Relaxed structures: P63/mmc V2AlC(0001) on P-6m2 MoC(11-20)

2 cells of V2AlC(0001) on 1 of MoC(11-20), with [11-20] along [0001]; the film is strained by +1.0% and −2.1% in the plane and +0.3% along its normal. The learned potential PET-MAD placed the film on the substrate, for up to three pairs of terminations. DFT then relaxed up to 6 Å on each side of the interface, with the rest of the substrate held and the rest of the film rigid, and the same atoms of each slab alone.

The interface (4 Al, 12 C, 8 Mo and 8 V atoms), relaxed in r2SCAN+rVV10:
32
Lattice="2.8197 0 0 0 5.0381 0 0 0 36" pbc="T T F"
Mo 2.819 2.451 6.545
C 1.409 1.009 6.651
Mo 0 0.021 7.887
C 1.407 3.391 7.89
C 1.408 0.836 9.358
Mo 2.819 2.522 9.352
Mo 0.001 0.002 10.793
C 1.408 3.362 10.8
C 1.41 0.849 12.242
Mo 2.819 2.521 12.258
C 1.41 3.345 13.731
Mo 0 5.037 13.662
C 1.41 0.87 15.114
Mo 0 2.527 15.225
Mo 0 4.972 16.43
C 1.41 3.331 16.83
V 0 2.431 18.265
V 1.41 4.846 18.527
C 1.41 1.531 19.507
C 0 3.996 19.612
V 0 0.69 20.659
V 1.41 3.133 20.679
Al 0 2.311 22.834
Al 1.41 4.83 22.834
V 0.002 0.645 24.986
V 1.412 3.164 24.986
C 1.412 1.488 26.126
C 0.002 4.006 26.126
V 0.003 2.33 27.253
V 1.413 4.849 27.253
Al 0.005 0.655 29.46
Al 1.415 3.174 29.46

The slab of P-6m2 MoC(11-20) alone (8 C and 8 Mo atoms), relaxed in r2SCAN+rVV10:
16
Lattice="2.8197 0 0 0 5.0381 0 0 0 23.04" pbc="T T F"
Mo 2.819 2.451 6.535
C 1.409 1.009 6.641
Mo 0 0.021 7.878
C 1.407 3.391 7.881
C 1.408 0.836 9.348
Mo 2.819 2.522 9.343
Mo 0.001 0.002 10.783
C 1.408 3.362 10.791
C 1.41 0.847 12.234
Mo 2.819 2.521 12.241
Mo 0 0.007 13.684
C 1.41 3.364 13.684
C 1.41 0.861 15.136
Mo 0 2.529 15.135
C 1.41 3.51 16.413
Mo 0 4.964 16.49

The strained slab of P63/mmc V2AlC(0001) alone (4 Al, 4 C and 8 V atoms), relaxed in r2SCAN+rVV10:
16
Lattice="2.8197 0 0 0 5.0381 0 0 0 25.6" pbc="T T F"
V 0.002 2.369 7.293
V 1.412 4.888 7.293
C 1.412 1.526 8.344
C 0.002 4.045 8.345
V 0.003 0.685 9.504
V 1.412 3.204 9.504
Al 0.002 2.338 11.675
Al 1.412 4.857 11.675
V 0.004 0.672 13.828
V 1.414 3.191 13.828
C 1.414 1.514 14.968
C 0.004 4.033 14.968
V 0.005 2.357 16.095
V 1.415 4.876 16.095
Al 0.007 0.681 18.302
Al 1.417 3.201 18.302
